Relaxed point defects in Cd2MgZnS4 (I-42m)

Each is one defect in a periodic cell, named by the atoms that it adds and removes. Nearby atoms may have rearranged, and its site needn't be the most stable one. Unless it was free, the lattice is the bulk crystal's, which may come from another functional.

S in place of one Cd atom (Cd11Mg6S25Zn6, charge +1, atomic moments summing to 0.7 μB), relaxed in r2SCAN:
48
Lattice="2.8477 -8.543 -5.7052 2.8477 8.543 -5.7052 8.543 -2.8477 5.7052" pbc="T T T"
Cd 5.653 -2.876 -8.559
Cd 8.47 -0.04 -8.519
S 4.446 4.477 -7.151
S 7.055 -4.33 -7.001
S 4.291 -1.457 -6.973
S 9.977 -1.437 -7.034
S 7.073 1.284 -6.946
Zn 5.935 -5.985 -5.92
Mg 2.892 2.783 -5.785
Mg 8.566 -2.899 -5.671
Zn 5.695 -0.064 -5.688
Zn 11.394 -0.096 -5.738
Mg 8.53 2.77 -5.715
Mg 2.855 8.512 -5.707
S 12.752 -1.453 -4.467
S 10.037 -4.37 -4.388
S 7.042 -1.476 -4.371
S 10.018 1.305 -4.425
S 4.334 1.386 -4.416
S 7.107 4.3 -4.407
S 4.297 7.026 -4.395
S 7.069 -7.103 -4.315
S 3.985 -4.161 -4.044
Cd 11.448 -2.877 -2.88
Cd 2.847 0.03 -2.886
Cd 8.521 -0.031 -2.885
Cd 5.709 2.857 -2.87
Cd 8.556 -5.673 -2.827
S 2.784 -5.229 -2.768
Cd 5.742 -2.774 -2.672
S 9.944 -1.483 -1.372
S 9.91 -7.208 -1.332
S 7.168 -4.254 -1.26
S 4.237 -1.345 -1.266
S 1.442 1.475 -1.324
S 7.168 1.462 -1.338
S 9.94 4.194 -1.322
Mg 11.224 -5.649 -0.029
Zn 8.534 -2.784 -0.028
Zn 8.548 2.817 -0.026
Zn 2.992 -2.736 0.097
Mg 5.744 0.049 0.058
S 9.998 1.435 1.218
S 9.882 -4.15 1.304
S 7.174 -1.454 1.326
Cd 8.425 -5.63 2.704
Cd 8.576 0.051 2.801
Cd 5.715 -2.852 2.862

S in place of one Zn atom (Cd12Mg6S25Zn5, charge +4), loosely relaxed in r2SCAN:
48
Lattice="2.8477 -8.543 -5.7052 2.8477 8.543 -5.7052 8.543 -2.8477 5.7052" pbc="T T T"
Cd 5.872 -2.978 -8.685
S 7.049 -4.353 -6.988
S 10.021 -1.388 -6.979
S 4.316 4.321 -7.025
S 4.517 -1.177 -6.921
S 6.881 1.17 -6.924
Mg 8.617 -2.94 -5.794
Zn 5.693 -5.782 -5.684
S 5.691 0.012 -5.717
Zn 5.675 5.702 -5.714
Mg 2.808 -2.915 -5.604
S 12.799 -1.394 -4.465
S 6.843 -1.162 -4.495
S 4.518 1.165 -4.515
S 4.35 -4.345 -4.387
S 10.019 -4.322 -4.354
S 10.026 1.355 -4.428
S 7.04 4.32 -4.412
S 4.293 7.091 -4.445
S 7.056 -7.057 -4.322
Cd 5.836 -8.739 -2.973
Cd 2.687 -5.597 -2.975
Cd 11.28 -2.668 -2.997
Cd 8.564 -5.708 -2.816
Cd 5.518 -2.961 -2.698
Cd 2.692 -0.175 -2.74
Cd 8.639 0.204 -2.739
Cd 5.882 2.968 -2.703
S 1.493 1.489 -1.354
S 9.969 -7.144 -1.314
S 7.153 -4.23 -1.327
S 9.873 -1.484 -1.334
S 4.225 -1.436 -1.259
S 9.92 4.205 -1.341
S 7.163 1.474 -1.218
Mg 11.294 0.072 -0.129
Zn 8.589 -8.526 -0.044
Zn 8.466 -2.829 0.014
Zn 8.595 2.885 0.033
Mg 5.762 -5.625 0.116
Mg 5.681 0.016 0.077
S 9.913 -4.21 1.25
S 7.143 -1.469 1.326
S 9.932 1.462 1.339
Cd 8.536 -5.672 2.818
Cd 8.519 -0.016 2.841
Cd 5.714 -2.853 2.854
Mg 8.545 -2.85 5.614

S in place of one Zn atom (Cd12Mg6S25Zn5, charge +3, atomic moments summing to 0.7 μB), loosely relaxed in r2SCAN:
48
Lattice="2.8477 -8.543 -5.7052 2.8477 8.543 -5.7052 8.543 -2.8477 5.7052" pbc="T T T"
Cd 5.802 -2.919 -8.644
S 7.06 -4.333 -7.008
S 10.015 -1.381 -6.989
S 4.4 -1.277 -7.004
S 6.965 1.277 -6.993
S 4.315 4.315 -7.021
Mg 8.586 -2.899 -5.758
Zn 5.704 -5.745 -5.699
S 5.696 0.008 -5.708
Zn 5.679 5.695 -5.711
Mg 2.819 -2.89 -5.638
S 12.79 -1.386 -4.451
S 4.347 -4.33 -4.393
S 10.013 -4.32 -4.368
S 6.975 -1.275 -4.404
S 4.438 1.251 -4.448
S 10.018 1.362 -4.419
S 7.048 4.314 -4.408
S 4.299 7.085 -4.433
S 7.055 -7.06 -4.341
Cd 2.73 -5.616 -2.95
Cd 11.321 -2.727 -2.958
Cd 5.781 -8.676 -2.931
Cd 8.557 -5.705 -2.828
Cd 2.746 -0.128 -2.774
Cd 8.615 0.137 -2.765
Cd 8.548 5.688 -2.849
Cd 5.588 -2.915 -2.75
Cd 5.828 2.927 -2.749
S 9.959 -7.146 -1.318
S 7.156 -4.232 -1.319
S 4.227 -1.453 -1.272
S 9.895 -1.488 -1.322
S 1.496 1.487 -1.345
S 9.917 4.211 -1.329
S 7.159 1.466 -1.243
Mg 11.33 0.045 -0.086
Zn 8.575 -8.524 -0.037
Zn 8.488 -2.836 0.017
Zn 8.575 2.869 0.02
Mg 5.732 -5.654 0.077
Mg 5.679 0.006 0.063
S 9.914 -4.219 1.274
S 7.145 -1.474 1.325
S 9.928 1.461 1.332
Cd 8.531 -5.682 2.835
Cd 8.522 -0.016 2.843
Mg 8.548 -2.85 5.636

S in place of one Zn atom (Cd12Mg6S25Zn5, charge +1, atomic moments summing to 0.7 μB), relaxed in r2SCAN:
48
Lattice="2.8477 -8.543 -5.7052 2.8477 8.543 -5.7052 8.543 -2.8477 5.7052" pbc="T T T"
Cd 5.785 -2.815 -8.583
S 7.065 -4.345 -7.071
S 7.24 1.485 -7.126
S 10.046 -1.404 -7.032
S 4.138 -1.262 -6.956
S 4.347 4.317 -7.016
Mg 8.603 -2.914 -5.756
Zn 5.695 -5.706 -5.702
Mg 14.226 -2.844 -5.697
S 5.237 -0.002 -5.669
Zn 5.706 5.686 -5.69
S 7.121 -7.052 -4.439
S 10.042 -4.352 -4.398
S 4.354 -4.28 -4.424
S 12.808 -1.337 -4.396
S 4.11 1.304 -4.436
S 10.034 1.356 -4.388
S 7.076 4.284 -4.402
S 4.347 7.113 -4.398
S 7.235 -1.549 -4.331
Cd 11.256 -2.679 -2.986
Cd 5.789 -8.525 -2.874
Cd 2.918 -5.668 -2.86
Cd 8.538 -5.686 -2.85
Cd 8.543 -0.014 -2.886
Cd 5.763 -2.891 -2.832
Cd 5.763 2.849 -2.845
Cd 11.371 2.815 -2.837
Cd 2.739 -0.149 -2.695
S 9.92 -7.167 -1.326
S 7.221 -4.231 -1.27
S 4.276 -1.513 -1.293
S 9.908 -1.442 -1.281
S 1.458 1.478 -1.297
S 7.182 1.45 -1.329
S 9.936 4.223 -1.311
Mg 11.299 0.125 -0.082
Zn 8.545 -8.551 -0.018
Mg 5.759 -5.691 0.013
Zn 8.543 -2.835 0.025
Mg 5.718 -0.006 -0.005
Zn 8.561 2.849 -0.02
Mg 11.292 -5.769 0.099
S 9.894 -4.237 1.344
S 7.169 -1.463 1.317
S 9.923 1.524 1.372
Cd 5.714 -2.865 2.837
Cd 8.535 -0.009 2.855

Mg in place of one S atom (Cd12Mg7S23Zn6, charge +2), relaxed in r2SCAN:
48
Lattice="2.8477 -8.543 -5.7052 2.8477 8.543 -5.7052 8.543 -2.8477 5.7052" pbc="T T T"
Cd 5.67 -2.899 -8.669
Cd 8.113 0.37 -8.476
Cd 6.078 2.422 -8.471
S 7.045 -4.361 -7.135
S 4.177 -1.504 -7.106
S 9.722 -1.158 -6.992
S 4.557 4.038 -6.978
Mg 8.217 2.506 -6.223
Zn 5.672 -5.725 -5.787
Mg 8.44 -2.889 -5.777
Zn 5.724 5.666 -5.686
Zn 5.293 -0.429 -5.47
S 9.983 -4.326 -4.519
S 9.903 1.525 -4.495
S 7.218 4.169 -4.477
S 6.98 -7.136 -4.442
S 4.253 -4.395 -4.449
S 7.019 -1.434 -4.399
S 12.796 -1.358 -4.439
S 4.263 1.287 -4.408
S 4.306 7.085 -4.425
Cd 8.519 -5.754 -3.002
Cd 11.392 -2.873 -3.004
Cd 5.601 -2.954 -2.882
Cd 2.719 -0.064 -2.863
Cd 8.469 0.062 -2.941
Cd 5.701 2.776 -2.892
Cd 11.637 2.52 -2.689
Cd 8.219 5.928 -2.699
S 9.876 4.175 -1.598
S 9.934 -1.439 -1.481
S 9.848 -7.24 -1.445
S 4.164 -1.53 -1.378
S 1.395 1.446 -1.378
S 7.105 -4.335 -1.313
S 7.097 1.387 -1.319
Zn 8.605 -2.77 -0.246
Mg 11.27 -5.839 -0.058
Zn 8.498 2.818 -0.123
Mg 11.327 5.64 -0.099
Zn 8.52 -8.527 -0.031
Mg 5.594 -0.076 -0.025
Mg 11.382 -0.074 -0.037
S 9.882 1.434 1.18
Mg 7.003 -4.398 1.34
S 9.737 -4.315 1.263
S 7.081 -1.662 1.262
Cd 8.521 -0.054 2.734

Mg in place of one S atom (Cd12Mg7S23Zn6, charge +4), loosely relaxed in r2SCAN:
48
Lattice="2.8477 -8.543 -5.7052 2.8477 8.543 -5.7052 8.543 -2.8477 5.7052" pbc="T T T"
Mg 5.616 -0.08 -8.64
Cd 5.718 -3.179 -8.532
S 4.375 -1.315 -7.079
S 7.126 -4.361 -6.947
S 10.003 -1.378 -6.906
S 4.346 4.32 -6.942
Zn 5.681 -5.707 -5.713
Mg 2.841 2.834 -5.681
Mg 8.513 -2.881 -5.647
Zn 5.361 -0.356 -5.211
S 4.394 -4.182 -4.457
S 7.118 -7.021 -4.417
S 10.004 -4.342 -4.398
S 4.34 1.422 -4.363
S 12.862 -1.475 -4.288
S 7.116 -1.378 -4.32
S 10.069 1.368 -4.307
S 7.049 4.354 -4.318
S 4.2 7.147 -4.292
Cd 6.205 -8.894 -3.196
Cd 2.548 -5.164 -3.227
Cd 8.583 -5.715 -2.826
Cd 11.066 -2.797 -2.838
Cd 2.82 0.03 -2.846
Cd 8.533 0.054 -2.78
Cd 5.739 2.819 -2.78
Cd 8.569 5.727 -2.773
Cd 5.711 -2.829 -2.737
S 1.49 1.548 -1.36
S 9.97 -7.188 -1.313
S 7.234 -4.212 -1.317
S 4.219 -1.398 -1.29
S 7.212 1.511 -1.27
S 9.928 4.222 -1.316
S 9.88 -1.416 -1.232
Zn 8.459 -8.378 -0.106
Mg 11.359 -5.661 -0.052
Zn 3.014 -2.917 -0.108
Zn 8.543 -2.826 0.049
Mg 5.76 0.043 -0.023
Zn 8.571 2.876 0.017
Mg 6.068 -5.324 0.412
S 9.953 -4.224 1.306
S 7.112 -1.489 1.32
S 9.908 1.457 1.28
Cd 8.521 -0.017 2.777
Cd 8.607 -5.638 2.911
Mg 8.581 -2.804 5.465

Mg in place of one S atom (Cd12Mg7S23Zn6, charge -2), relaxed in r2SCAN:
48
Lattice="2.8477 -8.543 -5.7052 2.8477 8.543 -5.7052 8.543 -2.8477 5.7052" pbc="T T T"
Cd 5.648 -2.85 -8.69
Cd 7.972 0.241 -8.391
Mg 5.305 0.683 -7.769
S 4.084 -1.405 -7.31
S 7.035 -4.338 -7.165
S 4.486 4.051 -7.116
S 9.876 -1.195 -7.027
Mg 8.455 -2.828 -5.848
Zn 5.712 5.55 -5.789
Zn 5.699 -5.673 -5.739
Mg 14.218 -2.887 -5.669
Mg 2.911 2.833 -5.709
Zn 11.372 -0.031 -5.616
Mg 8.49 2.865 -5.627
Zn 6.752 0.633 -5.429
S 9.781 -4.476 -4.587
S 4.329 -4.192 -4.609
S 4.342 1.302 -4.476
S 4.322 6.945 -4.547
S 6.95 -7.152 -4.389
S 7.166 -1.515 -4.292
S 12.735 -1.474 -4.283
S 10.083 1.426 -4.321
S 7.13 4.424 -4.284
Cd 11.007 -2.95 -3.098
Cd 5.692 2.816 -2.977
Cd 8.582 -0.01 -2.855
Cd 8.385 -5.782 -2.839
Cd 5.714 -2.953 -2.818
Cd 2.915 0.037 -2.845
Cd 11.54 2.757 -2.734
Cd 8.499 5.847 -2.735
Cd 4.203 -5.54 -2.303
S 7.092 1.406 -1.359
S 9.87 -7.197 -1.307
S 4.244 -1.504 -1.326
S 9.964 -1.472 -1.306
S 1.442 1.444 -1.302
S 9.909 4.21 -1.338
S 7.289 -4.206 -1.187
Mg 11.325 -5.639 -0.075
Zn 8.497 2.792 -0.095
Mg 5.637 -0.023 0.032
Zn 8.62 -2.818 0.076
S 9.873 1.406 1.215
S 7.166 -1.443 1.342
S 9.958 -4.231 1.39
Cd 8.553 0.018 2.882

Mg in place of one S atom (Cd12Mg7S23Zn6, charge -4), loosely relaxed in r2SCAN:
48
Lattice="2.8477 -8.543 -5.7052 2.8477 8.543 -5.7052 8.543 -2.8477 5.7052" pbc="T T T"
Cd 5.64 -2.977 -8.783
Mg 5.766 0.167 -8.12
Cd 8.458 0.521 -7.494
S 4.128 -1.508 -7.336
S 7.044 -4.331 -7.201
S 4.365 4.425 -6.912
S 10.126 -1.547 -6.661
Zn 5.65 -5.683 -5.833
Mg 8.465 -3.022 -5.655
Zn 6.678 0.913 -5.557
Zn 11.536 -0.093 -5.513
S 6.99 -7.156 -4.747
S 4.223 -4.345 -4.583
S 4.324 1.393 -4.52
S 9.729 -4.674 -4.389
S 7.004 -1.608 -4.359
S 10.261 1.444 -4.282
S 7.146 4.525 -4.319
S 4.255 7.213 -4.309
S 12.866 -1.548 -4.198
Cd 8.469 0.029 -3.164
Cd 11.058 -3.029 -3.119
Cd 5.736 2.867 -3.033
Cd 5.635 -3.1 -2.853
Cd 2.957 0.077 -2.895
Cd 7.681 -6.323 -2.435
Cd 3.766 -5.612 -2.051
S 9.944 -1.389 -1.49
S 7.179 1.449 -1.48
S 4.218 -1.502 -1.387
S 1.375 1.452 -1.448
S 9.863 -7.235 -1.29
S 9.905 4.237 -1.343
S 7.278 -4.091 -1.163
Mg 5.695 0.023 -0.162
Mg 11.349 -5.693 -0.098
Mg 11.441 -0.007 -0.141
Zn 8.426 2.87 -0.079
Zn 8.664 -2.683 -0.035
Mg 5.755 -5.678 0.054
Zn 2.818 -2.715 0.102
S 9.849 1.382 1.117
S 9.999 -4.143 1.273
S 7.149 -1.383 1.264
Cd 8.486 0.095 2.803
Cd 8.719 -5.613 2.923
Cd 5.693 -2.661 2.933
Mg 8.523 -2.851 5.658

Mg in place of one S atom (Cd12Mg7S23Zn6, charge +3, atomic moments summing to 0.3 μB), relaxed in r2SCAN:
48
Lattice="2.8477 -8.543 -5.7052 2.8477 8.543 -5.7052 8.543 -2.8477 5.7052" pbc="T T T"
Cd 5.711 -3.099 -8.588
Mg 5.799 0.116 -8.481
S 4.368 -1.319 -7.12
S 7.099 -4.344 -6.991
S 4.356 4.317 -6.965
S 10.004 -1.359 -6.94
Zn 5.687 -5.7 -5.715
Mg 8.517 -2.87 -5.691
Zn 5.393 -0.311 -5.297
S 7.112 -7.017 -4.413
S 10.001 -4.343 -4.433
S 4.393 -4.204 -4.441
S 4.322 1.41 -4.369
S 7.036 4.336 -4.356
S 12.851 -1.458 -4.316
S 7.111 -1.373 -4.349
S 10.049 1.355 -4.349
S 4.217 7.154 -4.314
Cd 2.832 -5.414 -2.98
Cd 5.952 -8.59 -2.947
Cd 11.136 -2.81 -2.885
Cd 8.592 -5.706 -2.837
Cd 5.71 -2.816 -2.756
Cd 2.819 0.024 -2.829
Cd 8.535 0.049 -2.793
Cd 5.731 2.822 -2.797
Cd 8.527 5.733 -2.817
S 9.911 4.204 -1.369
S 9.957 -7.189 -1.307
S 7.234 -4.201 -1.32
S 4.205 -1.426 -1.281
S 9.898 -1.438 -1.271
S 1.472 1.518 -1.329
S 7.172 1.476 -1.278
Zn 8.537 -8.474 -0.033
Mg 11.369 -5.684 -0.034
Zn 2.909 -2.848 -0.026
Zn 8.559 -2.825 0.048
Mg 5.722 0.008 0.008
Mg 11.39 -0.013 -0.005
Zn 8.563 2.853 -0.023
Mg 5.998 -5.393 0.319
S 9.962 -4.223 1.303
S 7.136 -1.488 1.324
S 9.902 1.443 1.262
Cd 8.533 -0.015 2.803
Cd 8.613 -5.684 2.869
Mg 8.536 -2.845 5.506

Mg in place of one S atom (Cd12Mg7S23Zn6, charge -1, atomic moments summing to 0.4 μB), relaxed in r2SCAN:
48
Lattice="2.8477 -8.543 -5.7052 2.8477 8.543 -5.7052 8.543 -2.8477 5.7052" pbc="T T T"
Cd 5.646 -2.898 -8.705
Cd 8.111 0.31 -8.479
Mg 5.351 0.584 -7.683
S 4.125 -1.448 -7.282
S 7.05 -4.332 -7.159
S 4.51 4.114 -7.086
S 9.887 -1.185 -7.038
Mg 8.482 -2.822 -5.849
Zn 5.724 -5.666 -5.75
Mg 14.199 -2.854 -5.679
Mg 2.904 2.809 -5.746
Zn 5.696 5.633 -5.738
Zn 11.395 -0.041 -5.61
Mg 8.436 2.778 -5.592
Zn 6.723 0.685 -5.252
S 9.811 -4.456 -4.576
S 4.393 -4.171 -4.547
S 4.333 1.289 -4.491
S 4.307 7.029 -4.475
S 7.002 -7.121 -4.411
S 7.187 -1.482 -4.31
S 10.106 1.408 -4.312
S 7.111 4.424 -4.32
S 12.782 -1.453 -4.219
Cd 11.053 -2.962 -3.074
Cd 5.686 2.822 -2.983
Cd 2.866 0.043 -2.866
Cd 8.445 -5.778 -2.832
Cd 5.736 -2.856 -2.809
Cd 8.631 -0.023 -2.827
Cd 8.49 5.835 -2.755
Cd 11.533 2.779 -2.736
Cd 3.936 -5.627 -2.498
S 7.109 1.416 -1.383
S 9.902 -7.209 -1.299
S 4.214 -1.476 -1.331
S 9.935 -1.544 -1.288
S 1.446 1.468 -1.297
S 9.909 4.228 -1.338
S 7.15 -4.298 -1.227
Zn 8.5 2.799 -0.104
Mg 11.332 -5.66 -0.04
Zn 8.516 -2.889 0.048
Mg 5.658 -0.016 0
S 9.884 1.397 1.181
S 7.148 -1.457 1.32
S 9.924 -4.235 1.357
Cd 8.555 0.005 2.844

Mg in place of one S atom (Cd12Mg7S23Zn6, charge -3, atomic moments summing to 0.5 μB), relaxed in r2SCAN:
48
Lattice="2.8477 -8.543 -5.7052 2.8477 8.543 -5.7052 8.543 -2.8477 5.7052" pbc="T T T"
Cd 5.627 -3.028 -8.769
Mg 5.779 0.09 -8.226
Cd 8.431 0.864 -7.568
S 4.154 -1.521 -7.318
S 7.044 -4.313 -7.148
S 4.45 4.351 -6.957
S 9.981 -1.401 -6.902
Zn 5.682 -5.675 -5.768
Mg 2.97 2.806 -5.799
Mg 8.503 -2.933 -5.71
Zn 11.434 -0.113 -5.613
Mg 8.607 2.837 -5.644
Zn 5.673 5.8 -5.604
Zn 6.634 0.696 -5.548
S 6.97 -7.188 -4.665
S 4.302 -4.246 -4.527
S 4.386 1.353 -4.466
S 9.721 -4.621 -4.422
S 7.119 4.426 -4.356
S 12.767 -1.564 -4.292
S 7.106 -1.506 -4.334
S 10.216 1.409 -4.278
S 4.217 7.179 -4.323
Cd 11.067 -3.053 -3.074
Cd 8.597 -0.019 -2.972
Cd 2.931 0.096 -2.858
Cd 5.711 2.862 -2.949
Cd 5.699 -2.951 -2.844
Cd 7.881 -6.145 -2.536
Cd 3.553 -5.722 -2.407
S 4.208 -1.492 -1.352
S 10.006 -1.457 -1.388
S 7.174 1.43 -1.442
S 1.388 1.489 -1.386
S 9.886 4.214 -1.365
S 9.881 -7.214 -1.268
S 7.231 -4.065 -1.15
Mg 11.348 -5.665 -0.062
Mg 5.688 0.014 -0.112
Zn 8.435 2.854 -0.067
Zn 8.635 -2.707 0.03
S 9.863 1.354 1.106
S 9.982 -4.157 1.324
S 7.143 -1.393 1.302
Cd 8.495 0.089 2.825
Cd 8.708 -5.673 2.935
Cd 5.656 -2.714 2.902
Mg 8.498 -2.864 5.624

Cd in place of one S atom (Cd13Mg6S23Zn6, charge +4), relaxed in r2SCAN:
48
Lattice="2.8477 -8.543 -5.7052 2.8477 8.543 -5.7052 8.543 -2.8477 5.7052" pbc="T T T"
Cd 5.682 -0.016 -8.596
Cd 5.706 -3.172 -8.526
S 4.336 -1.35 -7.022
S 7.123 -4.352 -6.946
S 9.99 -1.378 -6.921
S 4.358 4.316 -6.935
Zn 5.683 -5.705 -5.714
Mg 8.511 -2.874 -5.65
Mg 2.844 2.837 -5.675
Zn 5.353 -0.351 -5.203
S 7.114 -7.025 -4.421
S 10.008 -4.334 -4.407
S 4.389 -4.2 -4.442
S 4.335 1.428 -4.353
S 4.242 7.09 -4.351
S 7.124 -1.363 -4.328
S 12.807 -1.43 -4.347
S 10.069 1.378 -4.302
S 7.068 4.344 -4.301
Cd 6.185 -8.895 -3.207
Cd 2.552 -5.199 -3.209
Cd 8.581 -5.704 -2.846
Cd 5.728 -2.826 -2.759
Cd 11.07 -2.801 -2.835
Cd 2.818 0.032 -2.84
Cd 8.536 0.056 -2.779
Cd 5.733 2.822 -2.774
Cd 8.581 5.732 -2.766
S 1.487 1.546 -1.351
S 9.956 -7.185 -1.329
S 7.238 -4.207 -1.323
S 4.234 -1.404 -1.305
S 7.209 1.511 -1.271
S 9.929 4.221 -1.307
S 9.886 -1.412 -1.231
Zn 8.412 -8.347 -0.143
Zn 3.075 -2.957 -0.131
Mg 11.324 -5.696 -0.01
Zn 8.544 -2.822 0.045
Mg 5.759 0.042 -0.024
Zn 8.568 2.87 0.018
Mg 6.078 -5.319 0.41
S 9.941 -4.218 1.319
S 7.113 -1.488 1.316
S 9.905 1.457 1.283
Cd 8.521 -0.023 2.778
Cd 8.612 -5.639 2.926
Mg 8.58 -2.807 5.479

Cd in place of one S atom (Cd13Mg6S23Zn6, charge -2), relaxed in r2SCAN:
48
Lattice="2.8477 -8.543 -5.7052 2.8477 8.543 -5.7052 8.543 -2.8477 5.7052" pbc="T T T"
Cd 5.68 -2.909 -8.74
Cd 7.702 0.139 -8.25
S 4.08 -1.645 -7.186
S 7.082 -4.304 -7.106
S 4.539 4.22 -7.102
S 9.862 -1.139 -7.008
Zn 6.182 -1.028 -6.329
Cd 6.733 1.474 -5.876
Mg 8.623 -2.876 -5.793
Zn 5.747 -5.667 -5.7
Zn 11.371 0.013 -5.68
S 4.259 7.047 -4.551
S 10.007 -4.383 -4.461
S 4.314 -4.254 -4.483
S 4.3 1.417 -4.5
S 12.763 -1.335 -4.405
S 6.941 -7.134 -4.342
S 7.146 -1.735 -4.242
S 10.189 1.464 -4.248
S 7.134 4.611 -4.234
Cd 8.452 0.061 -3.04
Cd 5.715 2.882 -2.999
Cd 8.453 -5.736 -2.924
Cd 11.378 -2.84 -2.948
Cd 2.909 0.089 -2.897
Cd 3.375 -6.021 -2.836
Cd 5.622 -3.002 -2.729
S 9.866 -7.191 -1.371
S 9.914 -1.413 -1.437
S 7.108 1.472 -1.38
S 9.898 4.303 -1.37
S 4.244 -1.413 -1.341
S 1.477 1.51 -1.334
S 7.253 -4.227 -1.226
Mg 11.457 0.004 -0.156
Zn 8.532 2.842 -0.11
Mg 11.36 -11.331 -0.012
Mg 11.249 -5.759 0.018
Zn 2.873 -2.832 -0.043
Zn 8.616 -2.748 -0.032
Mg 5.637 0.075 0.03
Mg 5.89 -5.434 0.367
S 9.917 1.41 1.133
S 9.933 -4.158 1.33
S 7.19 -1.387 1.278
Cd 8.593 0.063 2.825
Cd 8.724 -5.652 3.01
Cd 5.69 -2.516 2.998

Cd in place of one S atom (Cd13Mg6S23Zn6, charge -4), relaxed in r2SCAN:
48
Lattice="2.8477 -8.543 -5.7052 2.8477 8.543 -5.7052 8.543 -2.8477 5.7052" pbc="T T T"
Mg 5.723 0.091 -11.126
Cd 5.668 -2.671 -8.584
Cd 6.53 0.717 -7.781
S 7.065 -4.287 -7.165
S 4.009 -1.568 -6.998
S 10.015 -1.581 -7.031
S 4.143 4.391 -6.959
Zn 5.682 -5.661 -5.842
Mg 8.469 -2.886 -5.728
Zn 11.248 -0.159 -5.665
Mg 2.842 2.833 -5.668
Zn 5.615 -0.152 -5.646
Zn 5.618 5.639 -5.616
S 7.244 -6.987 -4.748
S 4.293 -4.227 -4.685
S 9.875 1.412 -4.502
S 7.156 4.185 -4.496
S 10.018 -4.288 -4.41
S 7.007 -1.567 -4.272
S 12.777 -1.183 -4.29
S 4.222 1.309 -4.319
S 4.447 7.139 -4.303
Cd 8.548 -0.051 -2.964
Cd 8.498 -5.681 -2.926
Cd 11.487 -2.788 -2.888
Cd 5.727 2.822 -2.931
Cd 11.207 2.791 -2.854
Cd 8.532 5.562 -2.89
Cd 5.598 -3.096 -2.78
Cd 2.786 -0.056 -2.765
Cd 6.299 -7.843 -2.437
Cd 3.446 -5.209 -2.364
S 9.745 -7.304 -1.387
S 7.249 1.466 -1.374
S 4.209 -1.536 -1.296
S 9.941 -1.44 -1.32
S 1.385 1.439 -1.282
S 7.279 -4.232 -1.248
S 9.997 4.318 -1.202
Mg 5.518 -5.893 -0.46
Mg 5.769 -0.055 -0.14
Mg 11.107 -5.829 -0.042
Zn 8.597 -2.825 0.001
Zn 8.567 2.888 -0.015
S 7.155 -1.487 1.297
S 9.903 1.477 1.331
S 9.852 -4.271 1.375
Cd 8.527 -0.006 2.854

Cd in place of one S atom (Cd13Mg6S23Zn6, charge +1, atomic moments summing to 0.4 μB), relaxed in r2SCAN:
48
Lattice="2.8477 -8.543 -5.7052 2.8477 8.543 -5.7052 8.543 -2.8477 5.7052" pbc="T T T"
Cd 5.692 -2.834 -8.576
S 7.105 -4.268 -7.075
S 9.831 -1.22 -7.12
S 4.472 4.116 -7.086
S 4.34 -1.325 -7.022
Cd 6.956 1.306 -6.807
Zn 5.731 -5.635 -5.786
Zn 5.696 5.624 -5.767
Mg 8.547 -2.823 -5.744
Mg 2.871 2.833 -5.71
Zn 5.458 -0.268 -5.285
S 7.143 -6.997 -4.507
S 4.373 -4.215 -4.502
S 12.673 -1.414 -4.523
S 4.262 7.011 -4.52
S 10.04 -4.276 -4.441
S 7.096 -1.485 -4.277
S 10.064 1.322 -4.337
S 4.227 1.363 -4.275
S 7.051 4.335 -4.348
Cd 5.611 -8.435 -3.181
Cd 2.938 -5.771 -3.201
Cd 8.593 -5.678 -2.908
Cd 11.369 -2.809 -2.857
Cd 5.665 -2.935 -2.751
Cd 2.747 -0.03 -2.751
Cd 8.547 -0.014 -2.808
Cd 5.712 2.814 -2.822
Cd 11.498 2.756 -2.771
Cd 8.474 5.792 -2.788
S 9.929 -7.151 -1.356
S 9.908 4.204 -1.411
S 7.236 -4.247 -1.292
S 4.221 -1.487 -1.293
S 9.933 -1.477 -1.276
S 1.432 1.509 -1.272
S 7.186 1.463 -1.301
Zn 8.495 -8.519 -0.117
Mg 11.364 -5.655 -0.057
Mg 11.337 5.672 -0.07
Zn 8.568 -2.833 0.048
Mg 5.727 -0.021 -0.024
Zn 8.568 2.862 -0.024
Mg 6.016 -5.418 0.386
S 9.917 -4.259 1.34
S 7.15 -1.481 1.331
S 9.946 1.481 1.279
Cd 8.565 0.014 2.813

Cd in place of one S atom (Cd13Mg6S23Zn6, charge +3, atomic moments summing to 0.5 μB), relaxed in r2SCAN:
48
Lattice="2.8477 -8.543 -5.7052 2.8477 8.543 -5.7052 8.543 -2.8477 5.7052" pbc="T T T"
Cd 5.69 -3.062 -8.581
Cd 6.015 0.33 -8.263
S 4.338 -1.343 -7.103
S 7.084 -4.344 -7.003
S 4.345 4.316 -6.95
S 10.005 -1.372 -6.931
Zn 5.681 -5.707 -5.733
Mg 8.505 -2.885 -5.692
Zn 5.373 -0.331 -5.293
S 7.116 -7.022 -4.429
S 9.997 -4.34 -4.43
S 4.39 -4.209 -4.447
S 7.109 -1.376 -4.358
S 12.8 -1.436 -4.358
S 4.313 1.401 -4.368
S 4.235 7.098 -4.354
S 10.046 1.367 -4.342
S 7.045 4.336 -4.347
Cd 6.057 -8.744 -3.078
Cd 2.683 -5.319 -3.096
Cd 11.176 -2.826 -2.883
Cd 8.589 -5.707 -2.845
Cd 5.712 -2.819 -2.765
Cd 2.809 0.021 -2.821
Cd 8.539 0.038 -2.803
Cd 5.72 2.823 -2.804
Cd 8.545 5.721 -2.799
S 9.948 -7.187 -1.315
S 7.238 -4.198 -1.33
S 4.214 -1.429 -1.291
S 9.903 -1.448 -1.285
S 1.453 1.499 -1.313
S 7.176 1.476 -1.298
S 9.906 4.198 -1.338
Zn 8.528 -8.462 -0.034
Mg 11.351 -5.686 -0.027
Zn 2.925 -2.854 -0.031
Zn 8.561 -2.82 0.039
Mg 5.737 0.01 -0.013
Mg 11.376 -0.021 0.002
Zn 8.545 2.839 -0.009
Mg 6.031 -5.357 0.346
S 9.947 -4.225 1.313
S 7.13 -1.491 1.322
S 9.896 1.438 1.272
Cd 8.531 -0.024 2.809
Cd 8.597 -5.674 2.892
Mg 8.527 -2.855 5.562
